Relaxed point defects in SbAl6As11In6 (P2221)

Each is one defect in a periodic cell, named by the atoms that it adds and removes. Nearby atoms may have rearranged, and its site needn't be the most stable one. Unless it was free, the lattice is the bulk crystal's, which may come from another functional.

One interstitial H atom (Al48As88HIn48Sb8, charge +1), loosely relaxed in r2SCAN+rVV10:
193
Lattice="0 0 -11.821 11.8186 0 -5.9105 0 -35.3939 0" pbc="T T T"
Al 11.815 -33.819 -16.252
In 11.81 -27.867 -16.254
In 8.859 -24.962 -16.242
Al 8.837 -19.135 -16.234
In 11.757 -16.19 -16.195
In 8.863 -13.311 -16.242
Al 8.868 -7.51 -16.242
Al 8.864 -1.612 -16.247
As 7.381 -20.611 -14.922
As 7.409 -8.98 -14.913
As 7.359 -32.469 -14.772
As 10.498 -23.509 -14.768
As 10.179 -17.712 -14.754
As 10.51 -11.882 -14.768
As 10.262 -6.085 -14.817
As 7.366 -2.929 -14.767
Sb 10.327 -0.001 -14.772
As 10.248 -29.311 -14.722
As 7.393 -26.417 -14.621
As 7.396 -14.782 -14.612
Al 2.95 -33.785 -13.293
Al 8.859 -33.789 -13.295
In 5.901 -30.86 -13.296
In 11.809 -30.861 -13.298
Al 8.854 -27.888 -13.294
Al 5.903 -24.984 -13.291
Al 11.807 -24.994 -13.303
In 2.951 -22.09 -13.261
In 8.856 -22.074 -13.291
In 5.898 -19.156 -13.304
In 11.813 -19.166 -13.285
Al 3.037 -16.165 -13.32
Al 8.862 -16.235 -13.289
Al 5.938 -13.308 -13.288
In 2.964 -10.429 -13.285
In 8.879 -10.428 -13.287
In 5.916 -7.535 -13.288
In 2.956 -4.491 -13.291
In 8.865 -4.487 -13.291
Al 5.908 -1.578 -13.291
As 4.412 -26.419 -11.967
As 10.317 -26.42 -11.967
As 10.338 -14.784 -11.966
As 1.554 -29.313 -11.872
As 7.463 -29.314 -11.868
As 4.467 -14.747 -11.948
As 4.448 -32.466 -11.815
As 10.357 -32.469 -11.817
As 1.308 -23.531 -11.815
As 7.221 -23.516 -11.817
As 7.512 -17.689 -11.837
As 1.321 -11.877 -11.808
As 7.244 -11.868 -11.803
As 1.566 -6.087 -11.757
As 7.476 -6.085 -11.757
As 4.454 -2.932 -11.815
As 10.364 -2.93 -11.815
Sb 1.49 -0.002 -11.816
Sb 7.399 -0.002 -11.811
As 4.436 -20.611 -11.659
As 10.328 -20.608 -11.655
As 4.425 -8.977 -11.658
As 10.337 -8.974 -11.658
As 1.829 -17.526 -11.626
Al 11.809 -22.1 -10.374
Al 8.815 -19.149 -10.377
Al 5.903 -33.82 -10.337
Al 11.815 -33.82 -10.341
In 2.947 -30.91 -10.34
In 8.857 -30.913 -10.34
In 5.902 -27.865 -10.34
In 11.81 -27.864 -10.342
In 2.954 -24.971 -10.332
In 8.854 -24.967 -10.341
Al 0.018 -22.079 -10.335
Al 5.909 -22.07 -10.335
In 5.925 -16.223 -10.326
In 2.956 -13.303 -10.327
In 8.873 -13.313 -10.329
Al 0.004 -10.411 -10.332
Al 5.917 -10.409 -10.329
Al 2.959 -7.512 -10.331
Al 8.869 -7.51 -10.331
In 0.002 -4.538 -10.336
In 5.911 -4.538 -10.335
Al 2.953 -1.613 -10.339
Al 8.863 -1.613 -10.337
Al 3.042 -19.186 -10.246
As 1.477 -20.607 -9.012
As 7.381 -20.606 -9.009
As 1.496 -8.98 -9.004
As 7.408 -8.979 -9.001
As 1.45 -32.467 -8.862
As 7.359 -32.468 -8.861
As 4.585 -23.513 -8.858
As 10.494 -23.517 -8.858
As 10.123 -17.642 -8.927
As 4.598 -11.875 -8.853
As 10.512 -11.88 -8.853
As 4.353 -6.086 -8.907
As 10.262 -6.086 -8.906
As 1.457 -2.932 -8.857
As 7.366 -2.93 -8.856
Sb 4.413 -0.003 -8.859
Sb 10.326 -0.002 -8.861
As 4.339 -29.311 -8.809
As 10.247 -29.309 -8.811
As 4.322 -17.682 -8.816
As 1.482 -26.425 -8.716
As 7.391 -26.418 -8.711
As 1.487 -14.778 -8.694
As 7.396 -14.775 -8.697
In 11.45 -19.474 -7.691
Al 2.951 -33.786 -7.384
Al 8.86 -33.788 -7.384
In 5.901 -30.859 -7.384
In 11.811 -30.859 -7.388
Al 2.941 -27.89 -7.382
Al 8.853 -27.887 -7.383
Al 5.888 -24.995 -7.386
Al 11.806 -24.992 -7.384
In 2.951 -22.076 -7.378
In 8.805 -22.129 -7.384
Al 2.959 -16.233 -7.371
Al 8.841 -16.231 -7.358
Al 0.004 -13.324 -7.371
Al 5.909 -13.327 -7.375
In 2.961 -10.428 -7.374
In 8.87 -10.434 -7.375
In 0.009 -7.533 -7.376
In 5.916 -7.534 -7.376
In 2.957 -4.489 -7.38
In 8.866 -4.487 -7.38
Al 0 -1.579 -7.383
Al 5.909 -1.577 -7.381
In 5.921 -19.166 -7.349
As 4.403 -26.424 -6.053
As 10.314 -26.418 -6.054
As 4.426 -14.778 -6.051
As 10.335 -14.783 -6.063
As 1.551 -29.316 -5.958
As 7.462 -29.312 -5.957
As 4.448 -32.467 -5.904
As 10.358 -32.467 -5.908
As 1.316 -23.537 -5.924
As 7.187 -23.538 -5.888
As 1.625 -17.697 -5.916
As 7.535 -17.69 -5.888
As 1.32 -11.875 -5.895
As 7.228 -11.879 -5.899
As 4.455 -2.931 -5.903
As 10.364 -2.93 -5.903
Sb 1.49 -0.002 -5.906
Sb 7.399 -0.001 -5.901
As 1.569 -6.085 -5.846
As 7.476 -6.084 -5.847
As 10.282 -20.654 -5.714
As 4.414 -20.609 -5.738
As 4.425 -8.978 -5.748
As 10.331 -8.978 -5.749
Al 5.902 -33.82 -4.427
In 2.947 -30.911 -4.428
In 8.857 -30.914 -4.43
In 5.902 -27.863 -4.428
In 2.949 -24.965 -4.422
Al 5.892 -22.059 -4.416
Al 2.947 -19.126 -4.44
In 0.029 -16.216 -4.446
In 5.906 -16.217 -4.42
In 2.96 -13.307 -4.42
Al 0.006 -10.41 -4.419
Al 5.916 -10.41 -4.42
Al 2.961 -7.512 -4.42
In 0.002 -4.538 -4.425
In 5.911 -4.537 -4.424
Al 2.953 -1.612 -4.428
As 1.502 -20.655 -3.143
As 1.498 -8.98 -3.092
As 1.45 -32.468 -2.952
As 4.274 -17.695 -2.953
As 4.353 -6.086 -2.996
As 4.339 -29.31 -2.899
As 4.581 -23.512 -2.939
As 4.601 -11.877 -2.943
As 1.457 -2.932 -2.947
Sb 4.412 -0.003 -2.947
As 1.481 -26.419 -2.802
As 1.484 -14.783 -2.787
Al 2.946 -27.885 -1.473
Al 0.008 -13.325 -1.463
In 0.005 -7.536 -1.466
Al -0.001 -1.58 -1.473
H 1.098 -18.452 -0.747

One interstitial H atom (Al48As88HIn48Sb8, charge -1), relaxed in r2SCAN+rVV10:
193
Lattice="0 0 -11.821 11.8186 0 -5.9105 0 -35.3939 0" pbc="T T T"
In 11.804 -27.845 -16.253
Al 11.814 -10.431 -16.258
As 7.389 -20.601 -14.933
As 7.398 -8.986 -14.921
As 10.284 -6.136 -14.855
Sb 10.338 -35.381 -14.766
As 7.367 -32.43 -14.81
As 10.502 -23.508 -14.774
As 10.189 -17.7 -14.777
As 10.499 -11.894 -14.778
As 7.426 -2.948 -14.819
As 10.251 -29.317 -14.737
As 7.399 -26.407 -14.623
As 7.389 -14.796 -14.621
Al 8.909 -33.688 -13.337
In 5.91 -30.857 -13.298
Al 8.865 -27.884 -13.305
Al 5.908 -24.974 -13.294
In 8.865 -22.058 -13.301
In 5.91 -19.152 -13.298
Al 2.956 -16.249 -13.298
Al 8.864 -16.248 -13.3
Al 5.909 -13.345 -13.296
In 8.864 -10.443 -13.297
In 5.92 -7.522 -13.287
In 8.904 -4.511 -13.343
Al 6.228 -1.773 -12.989
As 4.416 -26.414 -11.968
As 10.328 -26.414 -11.974
As 4.43 -14.797 -11.974
As 10.339 -14.797 -11.979
As 1.54 -29.29 -11.88
As 7.469 -29.302 -11.873
As 10.397 -2.949 -11.882
Sb 1.467 -35.388 -11.849
Sb 7.406 -35.141 -11.822
As 4.415 -32.435 -11.828
As 10.402 -32.433 -11.812
As 1.317 -23.502 -11.825
As 7.224 -23.501 -11.827
As 1.631 -17.699 -11.82
As 7.54 -17.698 -11.821
As 1.317 -11.894 -11.821
As 7.226 -11.892 -11.819
As 1.568 -6.092 -11.775
As 7.472 -6.059 -11.766
As 4.418 -2.95 -11.762
H 7.396 -2.66 -11.821
As 4.43 -20.601 -11.665
As 10.339 -20.601 -11.667
As 4.421 -8.987 -11.676
As 10.325 -8.985 -11.668
Al 8.536 -1.815 -10.671
Al 0 -33.809 -10.354
In 8.865 -24.946 -10.353
Al 8.856 -7.502 -10.353
In 0.002 -4.539 -10.351
Al 11.764 -33.885 -10.313
Al 5.864 -33.73 -10.31
In 2.932 -30.883 -10.35
In 8.86 -30.909 -10.345
In 5.905 -27.862 -10.335
In 11.816 -27.856 -10.338
In 2.954 -24.949 -10.346
Al -0.001 -22.054 -10.343
Al 5.909 -22.052 -10.343
Al 2.955 -19.148 -10.343
Al 8.864 -19.148 -10.344
In 0 -16.24 -10.343
In 5.911 -16.241 -10.341
In 2.956 -13.332 -10.343
In 8.865 -13.336 -10.347
Al 5.91 -10.42 -10.344
Al 2.944 -7.533 -10.343
In 5.87 -4.558 -10.298
Al 2.92 -1.599 -10.349
As 1.48 -20.603 -9.022
As 7.389 -20.601 -9.021
As 1.492 -9.009 -9.016
As 7.404 -8.986 -9.02
Sb 10.178 -0.15 -9.014
Sb 4.402 -35.383 -8.874
As 1.456 -32.455 -8.867
As 4.594 -23.506 -8.865
As 10.503 -23.504 -8.868
As 4.279 -17.699 -8.865
As 10.189 -17.7 -8.866
As 4.598 -11.893 -8.868
As 10.506 -11.897 -8.873
As 4.322 -6.135 -8.891
As 10.251 -6.074 -8.925
As 1.456 -2.934 -8.864
As 7.361 -32.435 -8.836
As 4.351 -29.317 -8.798
As 10.267 -29.317 -8.808
As 7.306 -2.948 -8.822
As 1.493 -26.41 -8.718
As 7.405 -26.405 -8.725
As 1.481 -14.794 -8.71
As 7.392 -14.795 -8.71
Al 8.886 -33.85 -7.454
Al 2.954 -33.776 -7.376
In 0.022 -30.833 -7.384
Al 2.965 -27.87 -7.387
Al 8.873 -27.87 -7.399
Al 0.001 -24.976 -7.389
Al 5.916 -24.97 -7.391
In 2.956 -22.06 -7.39
In 8.866 -22.058 -7.391
In 0.001 -19.153 -7.389
In 5.909 -19.153 -7.387
Al 2.955 -16.247 -7.388
Al 8.866 -16.248 -7.388
Al 0 -13.342 -7.389
Al 5.912 -13.343 -7.387
In 2.961 -10.452 -7.385
In 8.864 -10.452 -7.399
In 0.014 -7.556 -7.387
In 5.911 -7.555 -7.376
In 11.813 -7.528 -7.394
In 2.953 -4.492 -7.382
In 8.86 -4.473 -7.384
Al 0.035 -1.564 -7.382
Al 5.886 -1.568 -7.367
Al 11.773 -1.54 -7.448
In 5.911 -30.858 -7.34
As 4.422 -26.397 -6.061
As 10.323 -26.396 -6.063
As 4.429 -14.795 -6.066
As 10.339 -14.795 -6.066
As 1.579 -29.291 -5.954
As 7.468 -29.268 -5.962
Sb 1.522 -35.389 -5.878
Sb 7.4 -35.38 -5.91
As 4.46 -32.489 -5.874
As 10.354 -32.491 -5.944
As 1.314 -23.504 -5.917
As 7.224 -23.498 -5.916
As 1.631 -17.699 -5.911
As 7.54 -17.698 -5.911
As 1.315 -11.892 -5.907
As 7.225 -11.89 -5.908
As 7.473 -6.093 -5.857
As 4.433 -2.925 -5.9
As 10.383 -2.923 -5.926
As 4.429 -20.603 -5.755
As 10.34 -20.603 -5.755
As 10.329 -8.999 -5.776
As 1.558 -6.092 -5.85
As 4.416 -8.995 -5.748
In 8.863 -30.905 -4.484
Al 8.887 -1.599 -4.456
Al 5.887 -33.878 -4.368
In 2.931 -30.938 -4.428
In 5.894 -27.849 -4.42
In 2.953 -24.943 -4.435
In 8.856 -24.944 -4.434
Al 0.001 -22.051 -4.435
Al 5.907 -22.052 -4.431
Al 2.955 -19.148 -4.434
Al 8.864 -19.148 -4.435
In 0 -16.242 -4.433
In 5.909 -16.241 -4.432
In 2.954 -13.335 -4.432
In 8.862 -13.334 -4.434
Al 0.001 -10.419 -4.433
Al 5.909 -10.426 -4.424
Al 2.959 -7.51 -4.425
Al 8.866 -7.535 -4.445
In 0.002 -4.516 -4.435
In 5.913 -4.524 -4.439
Al 3.002 -1.578 -4.372
As 1.48 -20.602 -3.112
As 1.491 -8.984 -3.103
As 1.456 -32.527 -2.957
As 4.594 -23.507 -2.951
As 4.279 -17.7 -2.955
As 4.592 -11.896 -2.954
As 4.354 -6.077 -3.003
As 1.456 -2.917 -2.953
As 4.331 -29.316 -2.905
As 1.491 -26.402 -2.807
As 1.481 -14.798 -2.8
Sb 4.567 -0.149 -2.805
Al 3.007 -33.851 -1.51
In 0.021 -30.891 -1.485
Al 2.95 -27.877 -1.481
Al 0.001 -24.967 -1.479
In 2.956 -22.058 -1.478
In 0.002 -19.153 -1.477
Al 0.002 -13.345 -1.479
In 2.955 -10.443 -1.478
In 2.954 -4.47 -1.476

One interstitial H atom (Al48As88HIn48Sb8, atomic moments summing to 0.5 μB), loosely relaxed in r2SCAN+rVV10:
193
Lattice="0 0 -11.821 11.8186 0 -5.9105 0 -35.3939 0" pbc="T T T"
Al 11.814 -33.818 -16.252
In 11.804 -27.862 -16.264
Al 11.807 -22.065 -16.265
In 8.875 -13.336 -16.254
Al 8.861 -19.162 -16.242
In 11.8 -16.173 -16.168
Al 8.869 -7.516 -16.243
Al 8.863 -1.614 -16.246
As 7.372 -20.609 -14.927
As 7.41 -8.981 -14.914
As 7.358 -32.47 -14.772
As 10.497 -23.516 -14.774
As 10.188 -17.709 -14.765
As 10.511 -11.887 -14.77
As 10.264 -6.09 -14.817
As 7.366 -2.932 -14.765
Sb 10.326 -0.002 -14.771
As 10.247 -29.314 -14.725
As 7.394 -26.418 -14.624
As 7.403 -14.784 -14.617
Al 2.949 -33.785 -13.293
Al 8.857 -33.788 -13.294
In 5.899 -30.857 -13.296
In 11.807 -30.859 -13.299
Al 8.851 -27.888 -13.297
Al 5.9 -24.983 -13.295
Al 11.804 -25.004 -13.315
In 8.85 -22.07 -13.303
In 5.876 -19.157 -13.315
In 11.817 -19.164 -13.293
Al 3.054 -16.151 -13.285
Al 8.864 -16.247 -13.293
Al 5.969 -13.291 -13.292
In 2.966 -10.45 -13.283
In 8.891 -10.428 -13.29
In 5.916 -7.547 -13.287
In 2.954 -4.496 -13.29
In 8.866 -4.495 -13.292
Al 5.907 -1.581 -13.291
Al 11.817 -1.582 -13.294
As 4.404 -26.418 -11.968
As 10.311 -26.426 -11.97
As 10.343 -14.792 -11.964
As 4.508 -14.717 -11.957
As 1.551 -29.317 -11.877
As 7.458 -29.315 -11.868
As 7.499 -17.698 -11.856
As 4.447 -32.468 -11.815
As 10.354 -32.47 -11.818
As 1.301 -23.522 -11.826
As 7.214 -23.517 -11.823
As 1.325 -11.888 -11.804
As 7.264 -11.853 -11.798
As 1.565 -6.088 -11.754
As 7.474 -6.088 -11.758
As 4.452 -2.934 -11.814
As 10.362 -2.934 -11.815
Sb 1.489 -0.004 -11.817
Sb 7.398 -0.004 -11.811
As 4.413 -20.611 -11.666
As 10.323 -20.614 -11.674
As 4.425 -8.983 -11.658
As 10.344 -8.97 -11.655
As 1.948 -17.388 -11.499
Al 11.802 -22.101 -10.387
Al 8.803 -19.161 -10.394
Al 5.903 -33.819 -10.337
Al 11.814 -33.82 -10.342
In 2.945 -30.908 -10.342
In 8.855 -30.909 -10.341
In 5.895 -27.856 -10.342
In 11.808 -27.853 -10.34
In 2.941 -24.953 -10.341
In 8.85 -24.958 -10.344
Al 5.892 -22.066 -10.345
In 5.922 -16.237 -10.328
In 2.965 -13.328 -10.326
In 8.873 -13.335 -10.327
Al 0.007 -10.422 -10.332
Al 5.921 -10.412 -10.326
Al 2.96 -7.519 -10.331
Al 8.871 -7.513 -10.331
In 0.001 -4.541 -10.334
In 5.909 -4.543 -10.335
Al 2.952 -1.614 -10.338
Al 8.863 -1.615 -10.336
Al 3.043 -19.159 -10.242
As 1.471 -20.605 -9.03
As 7.371 -20.615 -9.023
As 1.499 -8.986 -9.003
As 7.413 -8.978 -8.999
As 1.449 -32.469 -8.863
As 7.359 -32.469 -8.86
As 4.577 -23.517 -8.861
As 10.489 -23.522 -8.868
As 10.087 -17.684 -8.947
As 4.602 -11.877 -8.854
As 10.512 -11.887 -8.853
As 4.353 -6.089 -8.906
As 10.265 -6.088 -8.903
As 1.457 -2.934 -8.856
As 7.365 -2.932 -8.857
Sb 4.412 -0.004 -8.859
Sb 10.325 -0.003 -8.861
As 4.337 -29.315 -8.811
As 10.247 -29.311 -8.811
As 4.345 -17.693 -8.791
As 1.48 -26.434 -8.729
As 7.387 -26.421 -8.716
As 7.393 -14.781 -8.691
As 1.493 -14.745 -8.652
In 11.598 -19.329 -7.585
Al 2.949 -33.785 -7.383
Al 8.859 -33.787 -7.384
In 5.9 -30.857 -7.385
In 11.81 -30.859 -7.392
Al 2.935 -27.893 -7.386
Al 8.848 -27.885 -7.386
Al 5.878 -24.998 -7.389
Al 11.801 -24.985 -7.39
In 2.942 -22.063 -7.385
In 8.81 -22.112 -7.395
Al 8.857 -16.251 -7.379
Al 2.963 -16.24 -7.368
Al 5.91 -13.333 -7.372
In 8.871 -10.451 -7.376
In 2.962 -10.445 -7.372
In 0.014 -7.541 -7.378
In 5.917 -7.543 -7.376
In 2.958 -4.493 -7.38
In 8.866 -4.492 -7.381
Al 5.908 -1.579 -7.381
Al 11.817 -1.581 -7.384
In 5.95 -19.165 -7.334
Al 0.003 -13.31 -7.345
As 4.391 -26.429 -6.056
As 10.308 -26.418 -6.059
As 10.352 -14.801 -6.065
As 1.544 -29.319 -5.957
As 7.459 -29.313 -5.956
As 4.434 -14.785 -6.045
As 4.447 -32.468 -5.904
As 10.357 -32.468 -5.908
As 1.306 -23.546 -5.943
As 7.18 -23.543 -5.907
As 1.623 -17.7 -5.912
As 7.561 -17.69 -5.875
As 1.324 -11.864 -5.872
As 7.231 -11.883 -5.895
As 4.455 -2.932 -5.903
As 10.363 -2.932 -5.903
Sb 1.489 -0.004 -5.906
Sb 7.399 -0.003 -5.901
As 10.27 -20.667 -5.752
As 1.57 -6.085 -5.845
As 7.476 -6.086 -5.847
As 4.421 -20.612 -5.744
As 4.424 -8.979 -5.749
As 10.33 -8.985 -5.748
Al 5.902 -33.82 -4.426
In 2.946 -30.907 -4.43
In 8.854 -30.911 -4.431
In 5.899 -27.851 -4.431
In 2.943 -24.948 -4.429
In 8.851 -24.946 -4.431
Al 5.892 -22.066 -4.424
Al 2.934 -19.154 -4.439
In -0.001 -16.256 -4.424
In 5.908 -16.241 -4.415
In 2.956 -13.334 -4.412
Al 0.007 -10.406 -4.405
Al 5.916 -10.416 -4.422
Al 2.962 -7.516 -4.419
In 0.001 -4.543 -4.425
In 5.911 -4.541 -4.423
Al 2.952 -1.615 -4.428
As 1.473 -20.672 -3.179
As 1.504 -8.977 -3.081
As 1.45 -32.471 -2.954
As 4.249 -17.695 -2.955
As 4.355 -6.088 -2.994
As 4.34 -29.312 -2.901
As 4.578 -23.514 -2.939
As 4.604 -11.88 -2.948
As 1.457 -2.934 -2.947
Sb 4.411 -0.005 -2.947
As 1.482 -26.417 -2.804
As 1.481 -14.803 -2.783
Al 2.944 -27.882 -1.477
In 2.925 -22.064 -1.476
Al 0.013 -13.338 -1.465
In 0.005 -7.545 -1.46
H 0.974 -18.278 -0.687
